Relaxed surfaces of As2Te3 (C2/m)

Miller indices refer to the conventional cell with roughly a = 14.6 Å, b = 4.0 Å, c = 10.1 Å, beta = 95.2°. A slab's termination, or an adsorbate's site, needn't be the most stable one. Unless it was free, the lattice is the bulk crystal's, which may come from another functional.

A (100) slab (8 As and 12 Te atoms), relaxed in r2SCAN+D4:
20
Lattice="4.0212 0 0 0 10.0363 0 0 0 27.8489" pbc="T T F"
Te 0 5.985 7.152
As 2.011 4.612 8.369
Te 2.011 9.293 8.492
As 0 7.674 9.619
Te 0 2.393 9.835
Te 2.011 5.812 10.706
As 2.011 0.562 10.924
Te 0 8.961 12.045
As 0 3.642 12.15
Te 2.011 2.249 13.375
Te 2.011 6.595 14.474
As 0 5.202 15.699
Te 0 9.919 15.804
As 2.011 8.282 16.925
Te 2.011 3.032 17.143
Te 0 6.451 18.014
As 0 1.17 18.23
Te 2.011 9.587 19.357
As 2.011 4.232 19.48
Te 0 2.859 20.697

A (401) slab (16 As and 24 Te atoms), relaxed in r2SCAN+D4:
40
Lattice="4.0212 0 0 -2.0106 21.9291 0 0 0 28.1185" pbc="T T F"
Te 0 1.042 7.102
Te 2.011 4.617 7.298
Te 0 8.131 7.646
As 2.011 0.155 8.7
As 0 3.459 8.9
As 2.011 6.639 9.131
As 0 9.843 9.582
Te 2.011 2.043 10.531
Te 2.011 13.327 10.466
Te 0 16.948 10.577
Te 0 5.469 10.769
Te 2.011 20.401 10.782
Te 2.011 8.859 11.106
As 0 12.462 12.09
As 2.011 15.794 12.188
As 0 19.016 12.399
As 0 0.401 12.572
Te 2.011 3.961 13.932
Te 0 14.415 13.851
Te 2.011 17.852 14.008
Te 0 7.516 14.11
Te 0 21.407 14.186
Te 2.011 10.953 14.267
As 0 3.039 15.547
As 2.011 6.353 15.719
As 0 9.575 15.931
As 2.011 12.906 16.028
Te 0 16.509 17.013
Te 0 4.967 17.336
Te 2.011 19.899 17.35
Te 2.011 8.421 17.541
Te 2.011 1.397 17.587
Te 0 12.041 17.652
As 2.011 15.525 18.536
As 0 18.729 18.988
As 2.011 21.909 19.218
As 2.011 3.284 19.418
Te 2.011 17.237 20.473
Te 0 20.752 20.82
Te 0 2.398 21.016

A (201) slab (12 As and 18 Te atoms), relaxed in r2SCAN+D4:
30
Lattice="4.0212 0 0 -2.0106 12.9126 0 0 0 30.118" pbc="T T F"
Te 2.011 8.551 7.172
Te -0.001 5.065 7.769
Te 2.011 1.521 8.55
As 2.01 10.726 8.577
As 0 7.498 8.995
As 2.01 4.358 9.622
As 0 1.097 10.331
Te -0.002 10.192 10.308
Te 2.01 6.793 10.884
Te 0 3.425 11.569
Te 2.011 0.186 12.81
Te 2.01 9.712 13.523
As 2.011 2.519 14.047
Te 0.001 6.213 14.279
As 2.01 12.176 14.737
As 0.001 9.001 15.381
Te -0.001 2.051 15.839
As 2.011 5.745 16.071
Te 0 11.465 16.595
Te 2.01 8.078 17.308
Te 0 4.839 18.549
Te 2.011 1.471 19.234
As 0 7.167 19.787
Te 2.012 10.984 19.81
As 2.011 3.906 20.496
As 0 0.766 21.123
As 0 10.451 21.541
Te 2.01 6.743 21.568
Te 0.001 3.199 22.349
Te 0 12.626 22.946

A (40-1) slab (12 As and 18 Te atoms), relaxed in r2SCAN+D4:
30
Lattice="4.0212 0 0 2.0106 20.8092 0 0 0 29.4055" pbc="T T F"
Te 4.021 10.659 7.114
As 2.011 8.954 7.699
Te 2.011 13.09 9.518
As 4.021 11.158 10.052
Te 2.011 9.044 10.275
Te 4.021 19.916 10.719
As 2.011 18.212 11.402
Te 4.021 15.583 11.86
As 2.011 13.489 12.233
Te 4.021 11.567 12.743
Te 4.021 1.758 13.084
As 4.021 20.662 13.601
Te 2.011 18.551 13.999
Te 2.011 8.619 14.252
As 4.021 15.921 14.466
As 4.021 6.91 14.94
Te 2.011 14.212 15.153
Te 2.011 4.28 15.407
As 4.021 2.169 15.804
Te 2.011 0.264 16.321
Te 4.021 11.264 16.663
As 2.011 9.342 17.172
Te 4.021 7.249 17.545
As 2.011 4.62 18.004
Te 4.021 2.915 18.687
Te 2.011 13.788 19.13
As 4.021 11.673 19.353
Te 2.011 9.742 19.888
As 2.011 13.877 21.706
Te 4.021 12.173 22.291
